Relaxed structures: Fm-3m AgBr(100) on P4/nmm BaHfN2(001)

1 cell of AgBr(100) on 1 of BaHfN2(001), with [01-1] along [100]; the film is strained by +1.6% and +1.6% in the plane and −1.3% along its normal. The learned potential PET-MAD placed the film on the substrate, for up to three pairs of terminations. DFT then relaxed up to 6 Å on each side of the interface, with the rest of the substrate held and the rest of the film rigid, and the same atoms of each slab alone.

The strained slab of Fm-3m AgBr(100) alone (8 Ag and 8 Br atoms), relaxed in r2SCAN+rVV10:
16
Lattice="4.1228 0 0 0 4.1228 0 0 0 33.6" pbc="T T F"
Br 2.475 0.593 6.784
Ag 0.503 2.779 7.084
Ag 2.193 0.205 9.61
Br 0.146 2.283 9.766
Br 2.21 0.226 12.549
Ag 0.148 2.287 12.549
Ag 2.21 0.226 15.383
Br 0.148 2.287 15.383
Br 2.21 0.226 18.217
Ag 0.148 2.287 18.217
Ag 2.21 0.226 21.05
Br 0.148 2.287 21.05
Br 2.216 0.237 23.831
Ag 0.159 2.299 24.012
Ag 2.211 0.239 26.587
Br 0.145 2.301 26.841
